Relaxed structures: amorphous As39Sb30S31

A learned potential made each cell by melting and quenching, and DFT then relaxed it at 0 K.

A cell of the glass, with its volume free (As38S31Sb30), relaxed in r2SCAN+rVV10:
99
Lattice="13.9726 0 0 0 13.9726 0 0 0 13.9726" pbc="T T T"
As 9.932 2.513 0.046
As 8.619 6.022 0.206
S 6.119 0.283 0.322
Sb 4.385 12.467 0.276
Sb 10.308 12.008 0.41
As 7.914 3.742 0.808
Sb 1.307 4.768 0.801
Sb 13.71 10.219 0.879
Sb 5.314 5.908 1.11
S 9.7 0.795 1.473
As 4.871 3.212 1.492
S 13.195 13.319 1.49
Sb 10.972 5.649 1.603
S 3.038 6.49 1.673
S 2.144 10.564 1.708
As 8.167 9.393 1.891
As 6.361 11.172 1.898
As 2.532 2.749 2.061
Sb 11.91 1.205 2.535
Sb 2.81 12.756 2.897
S 10.216 7.522 3.042
S 5.086 9.737 3.127
As 9.489 11.071 3.057
S 10.14 4.013 3.255
Sb 13.917 6.881 3.341
Sb 2.199 8.677 3.632
As 6.78 8.315 3.697
As 7.557 12.53 3.684
Sb 6.814 2.098 4.074
Sb 12.026 9.013 4.057
S 6.572 4.489 4.382
Sb 3.419 3.683 4.466
As 10.724 0.197 4.747
S 4.454 1.433 4.656
As 0.104 0.02 5.029
Sb 9.122 5.399 5.086
S 1.523 6.487 5.21
S 0.95 10.188 5.159
As 12.282 12.334 5.291
As 6.401 11.315 5.568
Sb 2.949 11.589 5.586
As 7.866 9.351 5.723
S 1.567 2.881 5.886
Sb 12.455 1.908 5.979
As 11.809 5.78 5.955
S 4.264 8.66 6.386
S 9.48 3.414 6.597
As 12.448 8.089 6.551
As 1.649 13.565 6.851
Sb 7.303 2.234 6.958
Sb 6.308 7.465 7.001
Sb 0.962 4.919 7.087
S 8.684 0.204 7.37
S 10.759 9.186 7.589
As 11.914 12.404 7.738
S 3.296 5.35 7.851
S 5 13.775 7.921
Sb 7.084 12.422 7.963
As 11.824 0.835 8.31
Sb 3.044 7.748 8.345
Sb 11.258 5.002 8.413
As 0.319 12.204 8.467
S 9.204 6.451 8.749
S 13.029 6.74 9.297
As 0.092 0.529 9.403
As 5.459 8.09 9.548
S 3.53 2.562 9.737
Sb 10.669 8.438 9.944
As 0.12 3.607 10.089
S 8.778 10.033 10.202
Sb 4.829 0.549 10.289
S 9.685 2.18 10.418
Sb 7.893 4.865 10.368
Sb 3.736 10.975 10.553
As 5.437 5.968 10.841
As 1.366 9.715 11.114
S 2.858 13.238 11.058
As 13.66 5.771 11.275
As 2.075 6.425 11.255
Sb 10.563 12.916 11.332
As 1.975 2.633 11.421
As 12.823 0.295 11.547
As 11.927 10.606 11.558
Sb 11.991 2.827 11.721
S 9.478 5.816 12.081
As 8.577 1.437 12.188
S 5.136 10.685 12.532
As 0.158 11.36 12.452
As 6.871 3.311 12.598
As 2.922 4.574 12.62
Sb 8.334 9.46 12.601
S 5.543 7.052 12.822
As 2.212 8.254 12.959
As 4.941 1.976 13.349
S 8.056 11.813 13.324
As 10.9 9.46 13.52
Sb 0.593 0.445 13.664
S 13.617 2.682 13.901
S 0.161 7.977 13.897

A cell of the glass, with its volume free (As40S31Sb30), relaxed in r2SCAN+rVV10:
101
Lattice="14.0283 0 0 0 14.0283 0 0 0 14.0283" pbc="T T T"
Sb 12.988 5.925 0.307
S 10.208 3.104 0.45
As 0.68 13.416 0.487
As 6.587 8.278 0.78
Sb 4.917 0.156 0.99
As 13.805 2.978 1.112
Sb 8.233 4.359 1.241
S 1.593 9.819 1.331
As 12.874 0.641 1.486
As 4.942 10.011 1.529
Sb 13.471 10.989 1.917
As 2.402 0.429 1.95
S 8.532 0.496 2.104
S 5.332 2.349 2.075
Sb 1.899 7.147 2.176
As 8.296 9.289 2.313
S 9.438 5.907 2.731
As 5.832 6.786 2.661
S 10.733 12 2.693
As 7.471 2.296 2.909
As 6.707 11.133 2.982
S 2.857 4.937 3.129
S 12.605 8.912 3.124
As 2.81 12.34 3.132
As 4.042 8.395 3.24
Sb 0.978 3.385 3.475
S 13.155 5.046 3.802
As 13.624 0.274 3.862
As 7.411 7.949 4.221
Sb 10.696 10.045 4.215
As 0.555 12.051 4.151
As 4.345 13.48 4.706
Sb 11.155 13.559 4.723
Sb 0.506 7.307 4.833
S 9.789 2.957 5.045
As 6.016 9.895 5.005
S 6.686 4.676 5.059
Sb 8.993 5.366 5.145
Sb 12.214 2.979 5.238
S 11.805 11.505 5.923
Sb 2.702 1.155 5.981
Sb 2.332 5.335 6.037
As 4.414 6.978 6.081
S 1.379 9.373 6.065
Sb 6.712 2.181 6.157
S 7.625 13.684 6.549
S 10.872 8 6.614
Sb 4.027 11.8 6.746
As 7.614 10.448 6.868
S 12.461 0.773 6.975
S 4.407 2.534 7.072
As 12.826 4.27 7.467
Sb 12.977 6.99 7.532
As 7.52 7.061 7.755
Sb 2.954 8.499 7.763
As 5.534 5.646 7.893
As 6.473 12.377 7.881
S 2.718 13.636 7.929
S 7.646 2.988 8.315
S 6.574 9.054 8.317
As 10.563 4.43 8.436
S 1.744 6.37 8.381
Sb 0.449 11.949 8.421
Sb 10.46 9.593 8.454
Sb 10.835 0.212 8.69
As 12.957 9.892 9.64
As 4.669 6.908 9.85
As 11.687 6.124 9.874
As 8.297 6.239 9.935
S 1.595 2.242 9.96
S 2.137 11.296 10.045
As 10.39 2.537 10.056
Sb 6.169 2.164 10.154
Sb 0.087 4.099 10.209
As 13.002 13.427 10.204
As 10.056 7.86 10.476
S 7.838 0.381 10.569
S 8.874 11.192 10.612
Sb 0.026 7.761 11.012
As 3.922 4.996 11.197
Sb 6.75 12.291 11.216
Sb 3.412 13.539 11.324
As 6.614 7.277 11.366
As 12.573 11.42 11.52
As 12.277 2.728 11.635
As 2.558 8.482 11.573
S 7.362 3.606 11.775
Sb 0.926 0.896 12.048
As 5.956 5.166 12.628
Sb 10.882 4.743 12.672
As 0.926 4.932 12.741
S 4.748 1.185 12.803
Sb 10.101 11.393 12.761
Sb 1.549 10.575 12.932
S 10.646 13.776 12.919
As 2.875 6.434 12.984
S 3.672 11.873 13.138
S 12.969 8.193 13.166
Sb 8.448 0.697 13.639
S 7.468 12.356 13.616
As 1.834 2.896 13.812

A cell of the glass, with its volume free (As38S31Sb30), relaxed in r2SCAN+rVV10:
99
Lattice="13.9017 0 0 0 13.9017 0 0 0 13.9017" pbc="T T T"
As 1.299 0.552 0.047
As 11.259 1.608 0.366
S 0.043 6.146 0.351
Sb 2.48 9.3 0.41
As 5.583 4.205 0.468
As 11.985 13.108 0.527
As 9.299 8.803 0.803
As 8.66 6.047 0.862
S 5.753 8.333 0.933
S 11.479 8.438 1.332
Sb 4.599 0.896 1.352
As 13.273 2.551 1.394
S 9.266 4.11 1.821
As 3.178 11.411 1.902
As 0.175 13.172 1.878
Sb 5.817 10.672 2.009
S 2.799 2.494 2.115
Sb 12.473 5.018 2.095
Sb 7.836 2.144 2.427
As 6.617 6.807 2.358
As 8.766 9.835 3.007
Sb 3.938 5.612 3.151
As 13.425 1.136 3.391
S 9.948 1.31 3.388
As 0.979 5.07 3.361
Sb 9.5 12.723 3.38
S 12.38 11.054 3.518
S 7.09 13.227 3.581
Sb 3.156 8.28 3.809
Sb 11.221 8.882 3.763
As 1.916 1.556 4.007
S 6.534 3.39 4.155
As 7.404 8.174 4.286
S 0.304 6.919 4.399
As 5.421 9.629 4.455
As 11.216 4.348 4.901
S 9.628 5.962 4.999
S 1.552 11.526 5.169
As 1.266 3.575 5.316
S 4.638 0.292 5.446
As 3.456 4.75 5.667
Sb 13.08 11.705 5.8
S 9.82 12.095 5.773
Sb 6.253 12.316 5.837
Sb 6.198 2.114 6.161
Sb 2.138 7.077 6.208
As 9.94 2.683 6.293
As 12.307 5.656 6.731
S 13.099 9.382 6.673
As 12.219 2.018 6.904
As 9.942 6.307 7.243
Sb 2.108 10.278 7.213
Sb 8.575 13.706 7.206
S 1.398 0.253 7.444
S 4.746 7.735 7.425
Sb 5.948 5.532 7.563
S 7.676 9.89 7.846
S 4.138 11.56 7.989
As 9.124 4.103 8.127
Sb 3.776 0.161 8.311
As 12.938 3.871 8.318
As 11.837 0.426 8.685
S 2.791 3.228 8.673
Sb 11.49 9.178 8.677
S 13.036 7.312 9.287
Sb 6.032 8.747 9.316
Sb 8.617 11.645 9.307
As 0.323 0.23 9.423
S 7.222 6.594 9.471
As 1.165 11.294 9.553
Sb 4.944 3.843 9.712
As 10.979 4.056 9.758
As 6.353 12.822 10.122
S 7.234 0.976 10.301
As 12.712 11.006 10.267
Sb 2.142 8.92 10.47
As 10.752 1.711 10.556
Sb 1.787 2.189 10.679
S 3.254 0.202 10.767
S 10.063 8.067 11.049
S 1.499 5.586 11.172
Sb 3.944 6.168 11.163
Sb 11.935 6.648 11.437
S 8.19 3.967 11.778
S 7.484 9.679 11.912
Sb 13.592 9.131 11.956
As 12.613 1.958 12.161
S 3.631 9.918 12.175
As 13.464 13.491 12.421
Sb 9.722 10.557 12.629
Sb 7.59 1.723 12.668
Sb 6.314 11.71 12.67
As 4.933 2.317 12.938
As 7.042 5.554 12.88
Sb 1.54 4.402 13.363
S 8.468 12.626 13.463
S 0.365 10.526 13.821
As 3.297 12.95 13.84
As 3.772 5.801 13.861

A cell of the glass, with its volume free (As40S31Sb30), relaxed in r2SCAN+rVV10:
101
Lattice="14.0723 0 0 0 14.0723 0 0 0 14.0723" pbc="T T T"
Sb 1.431 1.798 0.014
Sb 0.54 10.633 0.207
Sb 6.421 13.373 0.364
As 11.378 2.823 0.527
As 9.416 5.884 0.748
As 9.598 11.349 0.663
As 13.988 13.736 0.731
As 8.523 0.957 0.775
As 11.67 0.429 1.223
S 13.004 7.139 1.534
S 3.199 2.411 1.739
As 7.198 6.429 1.734
As 7.756 3.046 1.858
As 4.979 8.852 2.21
Sb 7.785 9.03 2.246
As 11.839 8.959 2.245
S 0.08 4.003 2.271
As 10.079 3.469 2.539
S 6.866 12.543 2.632
As 1.709 9.847 2.76
As 3.909 10.961 2.904
Sb 3.407 0.439 3.194
Sb 2.535 7.35 3.244
As 10.043 7.674 3.268
Sb 12.741 5.665 3.497
Sb 10.839 12.193 3.734
Sb 8.527 0.031 3.768
Sb 12.173 1.728 4.303
Sb 1.481 3.494 4.251
S 1.335 1.044 4.358
S 4.89 5.369 4.504
S 7.208 9.352 4.622
As 0.404 10.721 4.642
S 5.062 1.574 4.67
S 0.566 6.613 4.777
Sb 7.211 6.021 5.034
S 12.514 13.397 5.008
As 4.231 10.688 5.338
As 3.254 8.416 5.632
Sb 9.391 8.722 5.607
S 13.52 3.382 5.712
S 7.737 3.692 5.689
As 2.196 12.09 5.679
S 10.592 10.815 5.849
S 7.832 13.125 5.872
S 10.56 1.714 6.216
Sb 10.043 4.095 6.368
Sb 5.544 13.905 6.369
Sb 0.824 8.943 6.644
Sb 4.212 6.024 6.786
S 6.437 6.889 7.283
Sb 11.905 7.181 7.622
S 0.184 0.382 7.669
As 1.726 11.169 7.913
As 5.13 3.44 7.974
S 6.821 11.099 8.006
As 6.676 1.556 8.159
As 10.861 12.822 8.353
Sb 12.748 2.032 8.636
S 9.794 3.985 8.841
Sb 2.709 2.692 8.874
Sb 13.587 12.434 8.899
Sb 13.841 5.54 8.958
Sb 8.724 9.872 8.957
As 3.565 0.201 9.182
Sb 9.48 6.435 9.17
S 12.526 9.008 9.187
Sb 5.232 9.764 9.321
S 11.069 0.541 9.711
As 6.252 4.464 9.914
As 0.378 7.964 9.917
As 5.74 0.645 10.284
S 4.717 6.111 10.273
As 10.27 11.494 10.435
S 7.168 8.747 10.496
S 13.899 2.302 10.874
S 4.976 11.494 11.016
As 2.011 13.53 10.963
Sb 12.464 4.328 11.279
S 10.667 6.755 11.312
As 2.74 11.165 11.376
As 3.147 3.074 11.469
As 5.565 2.783 11.607
As 3.045 5.521 11.7
As 8.956 13.171 11.704
S 13.813 10.95 11.866
Sb 13.251 13.327 12.087
Sb 13.57 7.705 12.467
S 0.001 5.313 12.837
As 3.19 0.062 13.029
As 9.554 2.309 13.013
Sb 9.187 7.913 12.988
As 7.759 11.426 13.047
Sb 5.987 6.887 13.433
As 10.851 13.057 13.403
S 1.583 8.48 13.513
As 8.017 4.153 13.683
S 4.027 5.421 13.773
As 3.003 11.748 13.783
S 4.968 9.084 14.035
As 11.083 9.52 13.982

A cell of the glass, with its volume free (As38S31Sb30), relaxed in r2SCAN+rVV10:
99
Lattice="14.1285 0 0 0 14.1285 0 0 0 14.1285" pbc="T T T"
Sb 6.215 4.816 0.274
Sb 13.185 9.375 0.256
S 11.794 12.555 0.308
Sb 0.674 6.208 0.369
As 2.721 9.403 0.368
As 8.112 10.485 0.552
Sb 9.396 12.958 0.834
S 10.37 1.461 1.082
As 5.746 11.017 1.128
Sb 4.899 13.592 1.086
S 4.931 2.975 1.34
Sb 12.606 0.451 1.424
S 10.52 7.49 1.621
Sb 7.952 7.773 1.715
S 0.298 8.064 2.01
Sb 10.216 3.753 2.169
S 6.935 0.094 2.301
S 7.551 5.235 2.294
S 5.027 7.894 2.413
S 12.549 4.611 2.598
S 3.52 12.727 2.973
S 1.245 1.602 3.1
Sb 6.455 2.358 3.125
As 9.83 12.694 3.521
Sb 11.769 6.77 3.599
As 11.015 10.553 3.754
As 11.556 0.279 3.881
As 13.405 11.193 3.876
S 2.986 4.979 3.974
As 7.278 10.565 4.047
As 8.077 8.257 4.321
Sb 5.788 6.773 4.355
Sb 2.514 0.322 4.608
Sb 0.615 3.854 4.73
Sb 4.664 10.501 4.669
S 4.774 1.616 4.821
S 9.848 5.847 4.924
As 1.72 8.264 5.136
As 13.268 13.256 5.171
Sb 4.04 3.944 5.847
Sb 10.311 3.607 5.862
As 7.369 13.223 6.082
As 0.721 6.249 6.201
Sb 13.993 9.896 6.191
As 10.463 10.418 6.171
S 5.172 8.48 6.317
As 8.002 10.857 6.398
As 4.981 12.584 6.441
S 1.952 2.811 6.571
S 1.639 11.455 6.925
Sb 11.278 12.851 6.913
As 12.687 3.827 7.023
As 3.063 8.471 7.229
As 12.683 6.247 7.307
S 8.563 3.992 7.62
As 2.692 6.068 7.654
S 0.752 0.233 8.107
Sb 7.87 6.254 8.343
As 3.981 0.756 8.513
As 7.579 13.724 8.46
S 5.593 5.184 8.597
As 4.815 11.278 8.569
S 12.522 12.069 8.909
S 10.945 1.569 9.041
Sb 1.053 12.205 9.257
As 6.185 1.342 9.455
S 13.657 8.885 9.458
Sb 11.329 9.772 9.505
As 6.991 11.681 9.68
Sb 0.262 1.982 9.763
Sb 3.032 2.908 9.87
Sb 13.34 6.488 9.903
Sb 9.875 13.657 9.912
As 1.9 5.987 10.008
As 3.637 12.969 9.953
S 10.359 7.37 10.077
Sb 10.649 3.697 10.234
As 5.023 8.067 10.525
As 5.361 5.632 10.796
As 8.078 3.468 11.038
As 7.82 5.921 11.029
As 2.565 8.164 11.071
Sb 6.183 13.621 11.454
S 0.451 0.401 11.666
S 8.647 0.188 11.897
S 11.318 10.222 11.967
S 3.438 2.533 12.267
As 7.836 9.947 12.253
S 14.075 3.902 12.394
Sb 9.918 8.147 12.362
Sb 11.782 2.804 12.747
As 5.896 8.497 12.82
S 13.166 7.281 13.002
As 4.543 10.526 13.14
Sb 1.289 1.992 13.328
As 2.947 7.205 13.333
S 1.047 10.483 13.408
As 8.253 3.228 13.483
As 10.197 4.75 13.81

A cell of the glass, with its volume free (As40S31Sb30), relaxed in r2SCAN+rVV10:
101
Lattice="14.1615 0 0 0 14.1615 0 0 0 14.1615" pbc="T T T"
As 13.78 5.198 0.104
As 13.53 7.638 0.128
Sb 5.006 11.884 0.342
As 4.225 0.312 0.476
As 10.099 6.981 0.476
As 6.436 1.375 0.629
As 3.584 3.501 0.619
Sb 8.648 9.218 0.623
Sb 11.508 3.282 0.667
As 2.842 5.83 1.117
Sb 12.328 10.834 1.21
S 12.648 13.274 1.224
S 9.786 1.397 1.443
S 7.17 12.236 1.502
As 6.531 6.815 1.637
Sb 1.361 12.537 1.874
As 5.617 9.105 2.043
S 0.297 10.385 2.347
Sb 0.76 4.967 2.573
S 3.575 11.511 2.708
As 4.602 5.907 2.892
Sb 11.106 0.149 2.986
S 12.945 1.788 3.178
As 3.735 8.201 3.41
S 11.324 5.225 3.62
S 5.021 0.402 3.656
S 0.435 7.129 3.676
Sb 8.003 7.035 3.923
As 7.026 9.55 4.067
S 7.02 3.416 4.194
S 3.379 3.518 4.334
S 1.263 13.536 4.52
S 11.479 8.793 4.605
Sb 3.665 12.929 4.822
Sb 12.086 3.32 4.955
S 10.046 1.97 5.236
Sb 12.667 6.716 5.192
Sb 5.211 2.207 5.396
As 5.953 6.392 5.545
As 5.106 8.724 5.461
Sb 1.48 2.701 5.601
Sb 13.084 10.338 5.713
As 8.554 3.598 5.846
Sb 8.616 11.995 5.765
S 6.289 11.901 6.542
Sb 0.554 14.07 6.939
S 0.969 4.595 7.106
S 0.023 8.63 7.106
S 2.699 1.14 7.165
S 9.319 10.148 7.291
S 9.019 13.802 7.365
As 4.424 4.245 7.736
Sb 7.524 6.614 7.717
Sb 3.459 6.771 7.664
Sb 3.198 11.035 7.987
Sb 11.43 11.146 8.083
S 0.864 12.047 8.196
Sb 7.969 2.465 8.302
S 11.286 3.788 8.316
S 5.953 1.078 8.583
Sb 11.728 1.382 8.603
As 11.164 7.288 8.56
As 5.557 8.089 8.747
Sb 6.892 12.962 8.704
As 12.881 9.004 9.013
As 6.458 4.572 9.063
S 14.09 1.428 9.539
Sb 0.699 3.864 9.491
S 4.31 12.51 9.478
S 2.343 9.436 9.69
As 3.392 3.653 9.924
As 9.458 8.244 10.081
As 2.97 6.078 10.305
Sb 11.647 5.262 10.403
S 10.265 0.85 10.499
As 9.06 5.905 10.69
As 5.149 7.024 10.978
Sb 4.18 9.533 11.341
As 13.057 12.622 11.37
Sb 7.666 10.688 11.465
As 11.159 9.318 11.6
As 1.138 13.548 11.841
As 3.911 0.926 12.224
As 0.71 8.057 12.228
Sb 6.123 2.452 12.335
As 1.357 5.708 12.282
S 6.52 12.774 12.375
Sb 11.297 0.064 12.602
As 12.935 2.131 12.785
As 2.235 2.645 12.826
As 11.642 7.24 12.789
S 9.951 3.578 12.907
As 13.462 10.727 12.886
S 6.936 8.897 12.998
As 9.888 10.86 13.038
Sb 8.401 5.471 13.239
S 5.06 4.429 13.349
As 1.55 11.529 13.44
As 2.573 9.197 13.454
As 0.681 0.949 13.795
As 7.914 13.668 14.061
